Relaxed structures from a DFT study of Zn substituting for Al at the Σ5 (310)[001] symmetric tilt grain boundary in CsCl-type NiAl

They can include metastable forms and reference structures, such as a clean host or a free molecule. Learned potentials proposed many of the starting structures, and made any amorphous part.

A bicrystal and its third vector (Al83Ni84Zn), relaxed in r2SCAN:
168
Lattice="8.5913 0 0.0001 0 9.056 0.0014 0.0004 0.004 26.1274" pbc="T T T"
Ni 0.002 1.011 0
Ni 2.866 1.011 0
Ni 5.73 1.012 0.001
Al 1.434 5.397 0.001
Al 4.298 5.397 0.001
Al 7.161 5.397 0.001
Ni 0.002 7.196 1.181
Ni 2.866 7.196 1.181
Ni 5.73 7.197 1.181
Al 1.434 2.712 1.273
Al 4.298 2.712 1.274
Al 7.162 2.712 1.274
Al 1.434 0 1.853
Al 4.298 0 1.853
Al 7.162 0 1.853
Ni 0.002 4.572 2.007
Ni 2.866 4.572 2.007
Ni 5.73 4.572 2.007
Al 1.434 6.34 2.914
Al 4.298 6.34 2.914
Al 7.161 6.339 2.914
Ni 0.002 1.767 2.966
Ni 2.866 1.768 2.966
Ni 5.73 1.767 2.966
Ni 0.002 8.173 3.735
Ni 2.866 8.173 3.735
Ni 5.73 8.173 3.735
Al 1.434 3.622 3.85
Al 4.298 3.621 3.85
Al 7.161 3.621 3.85
Al 1.434 0.89 4.735
Al 4.298 0.89 4.735
Al 7.162 0.89 4.735
Ni 0.003 5.439 4.728
Ni 2.865 5.439 4.728
Ni 5.73 5.439 4.728
Al 1.434 7.266 5.588
Al 4.297 7.265 5.588
Al 7.162 7.265 5.588
Ni 0.004 2.696 5.678
Ni 2.864 2.696 5.678
Ni 5.73 2.695 5.679
Ni 0.003 0.001 6.534
Ni 2.865 0.001 6.534
Ni 5.73 0.001 6.533
Al 1.434 4.528 6.54
Al 4.297 4.526 6.537
Al 7.162 4.526 6.537
Ni 0.005 6.355 7.396
Ni 2.862 6.355 7.396
Ni 5.729 6.356 7.392
Al 1.434 1.789 7.484
Al 4.296 1.789 7.484
Al 7.163 1.789 7.483
Ni 0.007 3.615 8.347
Ni 2.861 3.615 8.347
Ni 5.729 3.613 8.344
Al 1.434 8.164 8.331
Al 4.3 8.166 8.328
Al 7.159 8.166 8.328
Al 4.297 5.43 9.222
Al 7.162 5.43 9.222
Ni 0.007 0.881 9.336
Ni 2.861 0.881 9.336
Ni 5.73 0.884 9.334
Al 1.434 5.438 9.256
Ni 2.888 7.299 10.075
Ni 5.73 7.285 10.1
Ni 8.571 7.298 10.075
Al 1.434 2.717 10.165
Al 4.297 2.713 10.16
Al 7.162 2.713 10.16
Ni 2.889 4.464 11.073
Ni 5.729 4.486 11.067
Ni 8.569 4.464 11.073
Al 1.434 9.025 11.226
Al 4.298 9.052 11.209
Al 7.161 9.051 11.209
Al 4.282 6.349 11.79
Al 7.177 6.349 11.79
Zn 1.434 6.352 11.804
Ni 0.005 1.843 11.89
Ni 2.863 1.843 11.891
Ni 5.729 1.851 11.89
Al 1.434 3.652 13.057
Al 4.298 3.656 13.066
Al 7.161 3.656 13.066
Ni 5.73 8.048 13.059
Ni 2.901 8.072 13.085
Ni 8.558 8.072 13.085
Ni 0.001 1.865 14.246
Ni 2.867 1.865 14.246
Ni 5.73 1.871 14.248
Al 1.434 6.35 14.279
Al 4.304 6.35 14.333
Al 7.156 6.35 14.333
Al 1.434 0.006 14.904
Al 4.303 0.008 14.916
Al 7.157 0.008 14.916
Ni 0.007 4.496 15.054
Ni 2.862 4.496 15.054
Ni 5.73 4.491 15.069
Al 1.434 2.727 15.971
Al 4.295 2.727 15.976
Al 7.165 2.727 15.976
Ni 0.011 7.293 16.007
Ni 2.858 7.293 16.007
Ni 5.73 7.292 16.03
Ni 0.005 0.891 16.793
Ni 2.864 0.891 16.793
Ni 5.73 0.891 16.796
Al 1.434 5.445 16.895
Al 4.295 5.442 16.907
Al 7.165 5.442 16.907
Ni 0.006 3.628 17.787
Ni 2.863 3.628 17.787
Ni 5.73 3.625 17.785
Al 1.434 8.171 17.787
Al 4.293 8.172 17.789
Al 7.167 8.172 17.789
Al 1.435 1.798 18.645
Al 4.297 1.798 18.645
Al 7.163 1.798 18.645
Ni 0.005 6.366 18.733
Ni 2.864 6.366 18.733
Ni 5.73 6.369 18.733
Ni 0.004 0.007 19.588
Ni 2.865 0.007 19.588
Ni 5.73 0.007 19.586
Al 1.435 4.538 19.595
Al 4.298 4.538 19.594
Al 7.162 4.538 19.594
Ni 5.73 2.705 20.449
Ni 0.003 2.705 20.451
Ni 2.866 2.705 20.451
Al 1.435 7.275 20.54
Al 4.298 7.275 20.539
Al 7.163 7.275 20.539
Al 1.435 0.897 21.391
Al 4.299 0.897 21.389
Al 7.162 0.897 21.389
Ni 0.003 5.449 21.405
Ni 2.867 5.449 21.405
Ni 5.73 5.45 21.403
Al 1.435 3.63 22.28
Al 4.299 3.63 22.279
Al 7.162 3.63 22.279
Ni 0.003 8.181 22.393
Ni 2.867 8.181 22.393
Ni 5.73 8.181 22.393
Ni 0.002 1.775 23.16
Ni 2.867 1.775 23.16
Ni 5.73 1.775 23.16
Al 1.435 6.349 23.217
Al 4.299 6.349 23.216
Al 7.162 6.349 23.216
Ni 0.003 4.58 24.123
Ni 2.867 4.58 24.123
Ni 5.73 4.58 24.123
Al 1.435 0.009 24.275
Al 4.299 0.009 24.275
Al 7.162 0.009 24.275
Al 1.435 2.719 24.854
Al 4.299 2.72 24.854
Al 7.162 2.72 24.854
Ni 0.003 7.206 24.949
Ni 2.867 7.206 24.949
Ni 5.731 7.206 24.95

A bicrystal and its third vector (Al27Ni28Zn), relaxed in r2SCAN:
56
Lattice="2.8638 0 -0.0001 0 9.056 0.001 -0.0009 0.0029 26.104" pbc="T T T"
Ni 0.001 1.009 -0.002
Al 1.433 5.398 0.002
Ni 0.001 7.188 1.188
Al 1.433 2.704 1.275
Al 1.433 9.05 1.854
Ni 0 4.566 2.008
Al 1.433 6.332 2.92
Ni 0.001 1.762 2.97
Ni 0.001 8.167 3.739
Al 1.433 3.616 3.852
Al 1.433 0.883 4.737
Ni 0.001 5.431 4.734
Al 1.433 7.258 5.594
Ni 0.001 2.691 5.678
Al 1.433 4.52 6.545
Ni 0.001 9.054 6.537
Ni 0.001 6.343 7.404
Al 1.433 1.787 7.485
Ni 0.001 3.611 8.348
Al 1.433 8.16 8.324
Ni 0.001 0.878 9.333
Al 1.433 5.427 9.261
Ni 0.001 7.302 10.052
Al 1.433 2.708 10.168
Ni 0.001 4.445 11.082
Al 1.433 9.018 11.21
Zn 1.433 6.355 11.794
Ni 0.001 1.821 11.891
Al 1.432 3.647 13.051
Ni 0.001 8.099 13.088
Ni 2.863 1.879 14.244
Al 1.431 6.354 14.259
Al 1.431 0.019 14.896
Ni 2.863 4.508 15.03
Al 1.431 2.743 15.962
Ni 2.863 7.296 15.971
Ni -0.001 0.899 16.776
Al 1.431 5.453 16.871
Ni -0.001 3.642 17.77
Al 1.431 8.174 17.754
Al 1.431 1.807 18.624
Ni -0.001 6.374 18.702
Ni 0 0.01 19.553
Al 1.431 4.548 19.574
Ni 0 2.712 20.43
Al 1.431 7.279 20.511
Al 1.432 0.9 21.361
Ni 0 5.457 21.385
Al 1.432 3.636 22.257
Ni 0 8.183 22.365
Ni 0 1.778 23.132
Al 1.432 6.355 23.197
Ni 0 4.584 24.102
Al 1.431 0.012 24.246
Al 1.432 2.719 24.829
Ni 0 7.212 24.932
